Relaxed structures from a DFT study of Ti at the Σ5 (210)[001] symmetric tilt grain boundary in bcc Mo

They can include metastable forms and reference structures, such as a clean host or a free molecule. Learned potentials proposed many of the starting structures, and made any amorphous part.

A slab (145 Mo and 1 Ti atoms), relaxed in r2SCAN with the first 21 atoms held:
146
Lattice="12.6031 0 0 0 7.0453 0 0 0 38.36" pbc="T T F"
Mo 2.376 6.385 17.696
Mo 5.518 6.445 17.735
Mo 8.611 6.407 17.716
Mo 11.773 6.369 17.674
Mo 0.765 4.234 18.107
Mo 3.894 4.19 18.112
Mo 7.087 4.167 18.13
Mo 10.257 4.192 18.113
Mo 11.947 1.785 18.876
Mo 1.913 1.766 19.008
Mo 9.458 1.677 19.153
Mo 4.397 1.759 19.28
Mo 6.964 1.787 19.431
Mo 2.398 4.194 20.187
Mo 5.528 4.236 20.19
Mo 8.638 4.195 20.188
Mo 11.805 4.174 20.171
Mo 0.776 6.447 20.563
Mo 3.915 6.391 20.597
Mo 7.118 6.372 20.633
Mo 10.282 6.41 20.575
Mo 5.483 4.854 6.504
Mo 8.649 4.852 6.5
Mo 3.971 2.843 7.109
Mo 10.162 2.846 7.105
Mo 7.067 2.859 7.058
Mo 0.768 2.69 7.173
Mo 2.348 0.783 7.696
Mo 5.494 0.783 7.712
Mo 8.642 0.782 7.707
Mo 11.789 0.784 7.693
Mo 7.067 5.632 8.322
Mo 3.929 5.651 8.333
Mo 10.207 5.653 8.328
Mo 0.767 5.765 8.417
Mo 2.344 3.554 9.047
Mo 11.792 3.556 9.043
Mo 5.493 3.524 9.119
Mo 8.642 3.524 9.115
Ti 0.767 1.433 9.806
Mo 3.895 1.411 9.781
Mo 7.067 1.395 9.781
Mo 10.24 1.412 9.774
Mo 2.339 6.344 10.469
Mo 5.481 6.346 10.5
Mo 8.653 6.346 10.494
Mo 11.798 6.345 10.464
Mo 0.767 4.239 11.174
Mo 7.067 4.249 11.214
Mo 3.907 4.257 11.185
Mo 10.229 4.258 11.176
Mo 2.351 2.137 11.9
Mo 5.499 2.122 11.915
Mo 8.634 2.122 11.91
Mo 11.787 2.136 11.894
Mo 0.77 0.022 12.573
Mo 3.927 0.021 12.604
Mo 7.065 0.027 12.625
Mo 10.207 0.02 12.591
Mo 2.345 4.965 13.308
Mo 5.493 4.952 13.327
Mo 8.64 4.953 13.32
Mo 11.794 4.965 13.297
Mo 7.067 2.849 14.025
Mo 0.768 2.86 13.961
Mo 3.917 2.855 13.99
Mo 10.218 2.857 13.969
Mo 2.35 0.712 14.714
Mo 5.495 0.708 14.736
Mo 8.633 0.705 14.725
Mo 11.792 0.711 14.699
Mo 0.769 5.675 15.413
Mo 3.923 5.68 15.439
Mo 10.214 5.674 15.426
Mo 7.065 5.686 15.467
Mo 5.485 3.543 16.114
Mo 8.659 3.545 16.105
Mo 2.323 3.555 16.084
Mo 11.808 3.551 16.069
Mo 0.764 1.407 16.667
Mo 10.238 1.413 16.697
Mo 3.876 1.422 16.767
Mo 7.082 1.431 16.865
Mo 11.808 1.436 21.444
Mo 2.417 1.423 21.524
Mo 5.528 1.41 21.633
Mo 8.655 1.415 21.605
Mo 0.802 3.543 22.18
Mo 7.088 3.55 22.226
Mo 3.968 3.557 22.212
Mo 10.234 3.552 22.195
Mo 11.829 5.688 22.836
Mo 2.368 5.683 22.859
Mo 5.521 5.678 22.888
Mo 8.68 5.679 22.877
Mo 0.795 0.712 23.564
Mo 3.939 0.713 23.582
Mo 7.102 0.715 23.604
Mo 10.262 0.71 23.569
Mo 2.369 2.857 24.297
Mo 5.522 2.864 24.341
Mo 8.679 2.86 24.326
Mo 11.828 2.855 24.279
Mo 0.794 4.949 24.959
Mo 3.942 4.965 24.992
Mo 7.101 4.963 24.993
Mo 10.257 4.96 24.981
Mo 2.363 0.03 25.695
Mo 5.521 0.027 25.722
Mo 8.682 0.026 25.715
Mo 11.831 0.03 25.681
Mo 0.796 2.136 26.387
Mo 3.941 2.125 26.401
Mo 7.101 2.133 26.417
Mo 10.256 2.124 26.395
Mo 2.37 4.256 27.1
Mo 5.529 4.256 27.125
Mo 8.671 4.254 27.118
Mo 11.825 4.254 27.092
Mo 0.795 6.349 27.771
Mo 7.1 6.347 27.824
Mo 3.957 6.353 27.829
Mo 10.241 6.351 27.822
Mo 2.375 1.41 28.536
Mo 5.535 1.427 28.535
Mo 8.665 1.426 28.53
Mo 11.822 1.409 28.531
Mo 0.797 3.534 29.182
Mo 3.95 3.528 29.197
Mo 10.248 3.528 29.192
Mo 7.099 3.57 29.246
Mo 2.378 5.657 29.972
Mo 5.526 5.7 29.958
Mo 8.672 5.699 29.953
Mo 11.819 5.656 29.968
Mo 0.797 0.772 30.572
Mo 3.967 0.806 30.61
Mo 7.099 0.768 30.575
Mo 10.23 0.805 30.605
Mo 5.473 2.875 31.192
Mo 8.725 2.874 31.19
Mo 2.35 2.886 31.272
Mo 11.845 2.883 31.269
Mo 3.909 4.894 31.801
Mo 10.289 4.895 31.797
Mo 0.794 4.778 31.854

A slab (146 Mo and 1 Ti atoms), relaxed in r2SCAN with the first 21 atoms held:
147
Lattice="12.6031 0 0 0 7.0453 0 0 0 38.36" pbc="T T F"
Mo 2.376 6.385 17.696
Mo 5.518 6.445 17.735
Mo 8.611 6.407 17.716
Mo 11.773 6.369 17.674
Mo 0.765 4.234 18.107
Mo 3.894 4.19 18.112
Mo 7.087 4.167 18.13
Mo 10.257 4.192 18.113
Mo 11.947 1.785 18.876
Mo 1.913 1.766 19.008
Mo 9.458 1.677 19.153
Mo 4.397 1.759 19.28
Mo 6.964 1.787 19.431
Mo 2.398 4.194 20.187
Mo 5.528 4.236 20.19
Mo 8.638 4.195 20.188
Mo 11.805 4.174 20.171
Mo 0.776 6.447 20.563
Mo 3.915 6.391 20.597
Mo 7.118 6.372 20.633
Mo 10.282 6.41 20.575
Ti 2.406 4.971 6.423
Mo 5.46 4.768 6.461
Mo 8.609 4.887 6.502
Mo 3.934 2.864 7.03
Mo 7.063 2.887 7.025
Mo 0.79 2.808 7.118
Mo 10.17 2.861 7.106
Mo 2.33 0.78 7.702
Mo 5.497 0.801 7.723
Mo 8.667 0.809 7.7
Mo 11.804 0.79 7.724
Mo 7.086 5.652 8.33
Mo 10.219 5.686 8.34
Mo 0.766 5.703 8.379
Mo 3.935 5.663 8.358
Mo 2.34 3.549 9.068
Mo 5.499 3.534 9.121
Mo 8.646 3.529 9.111
Mo 11.793 3.566 9.053
Mo 0.76 1.43 9.777
Mo 3.916 1.418 9.771
Mo 7.068 1.409 9.765
Mo 10.23 1.424 9.773
Mo 5.486 6.348 10.516
Mo 8.651 6.348 10.473
Mo 11.8 6.346 10.47
Mo 2.335 6.355 10.479
Mo 3.919 4.25 11.201
Mo 0.763 4.251 11.183
Mo 7.068 4.25 11.209
Mo 10.222 4.251 11.182
Mo 2.35 2.128 11.895
Mo 5.495 2.132 11.909
Mo 8.639 2.123 11.904
Mo 11.794 2.131 11.883
Mo 0.77 0.024 12.578
Mo 3.928 0.025 12.604
Mo 7.065 0.028 12.62
Mo 10.213 0.024 12.59
Mo 5.496 4.949 13.333
Mo 2.349 4.964 13.308
Mo 8.639 4.958 13.317
Mo 11.794 4.963 13.302
Mo 0.767 2.86 13.961
Mo 3.921 2.854 14.002
Mo 7.067 2.853 14.024
Mo 10.213 2.859 13.978
Mo 2.35 0.712 14.716
Mo 5.497 0.71 14.734
Mo 8.632 0.71 14.728
Mo 11.79 0.714 14.697
Mo 0.769 5.675 15.413
Mo 3.924 5.681 15.44
Mo 10.212 5.678 15.427
Mo 7.067 5.687 15.469
Mo 5.489 3.543 16.115
Mo 8.659 3.55 16.102
Mo 11.807 3.55 16.072
Mo 2.324 3.554 16.086
Mo 0.763 1.406 16.668
Mo 10.239 1.413 16.698
Mo 3.875 1.419 16.771
Mo 7.085 1.434 16.863
Mo 11.806 1.436 21.444
Mo 2.417 1.423 21.524
Mo 5.528 1.41 21.633
Mo 8.655 1.415 21.605
Mo 0.802 3.544 22.18
Mo 3.967 3.557 22.212
Mo 7.088 3.551 22.226
Mo 10.234 3.553 22.195
Mo 11.829 5.689 22.835
Mo 2.368 5.684 22.859
Mo 5.521 5.678 22.887
Mo 8.68 5.68 22.877
Mo 0.795 0.713 23.564
Mo 3.939 0.714 23.582
Mo 7.102 0.716 23.604
Mo 10.263 0.711 23.569
Mo 2.369 2.858 24.297
Mo 5.522 2.865 24.341
Mo 8.679 2.861 24.326
Mo 11.828 2.856 24.279
Mo 0.795 4.95 24.959
Mo 3.942 4.966 24.992
Mo 7.101 4.964 24.993
Mo 10.257 4.961 24.981
Mo 2.364 0.031 25.695
Mo 5.521 0.029 25.722
Mo 8.682 0.027 25.715
Mo 11.832 0.031 25.681
Mo 0.796 2.137 26.387
Mo 3.942 2.126 26.401
Mo 7.101 2.135 26.417
Mo 10.257 2.125 26.395
Mo 2.371 4.257 27.1
Mo 5.529 4.257 27.125
Mo 8.672 4.256 27.118
Mo 11.826 4.255 27.092
Mo 7.1 6.349 27.824
Mo 0.796 6.351 27.771
Mo 3.958 6.355 27.829
Mo 10.241 6.353 27.822
Mo 2.376 1.411 28.536
Mo 5.535 1.429 28.535
Mo 8.666 1.428 28.53
Mo 11.822 1.411 28.531
Mo 0.798 3.536 29.182
Mo 3.951 3.53 29.197
Mo 10.248 3.53 29.192
Mo 7.1 3.572 29.246
Mo 2.378 5.66 29.972
Mo 5.527 5.703 29.957
Mo 8.673 5.702 29.953
Mo 11.82 5.658 29.968
Mo 0.797 0.774 30.572
Mo 3.967 0.808 30.61
Mo 7.1 0.771 30.574
Mo 10.231 0.807 30.604
Mo 5.473 2.878 31.192
Mo 8.726 2.877 31.189
Mo 2.351 2.888 31.272
Mo 11.846 2.886 31.269
Mo 3.909 4.896 31.801
Mo 10.29 4.897 31.797
Mo 0.795 4.781 31.854
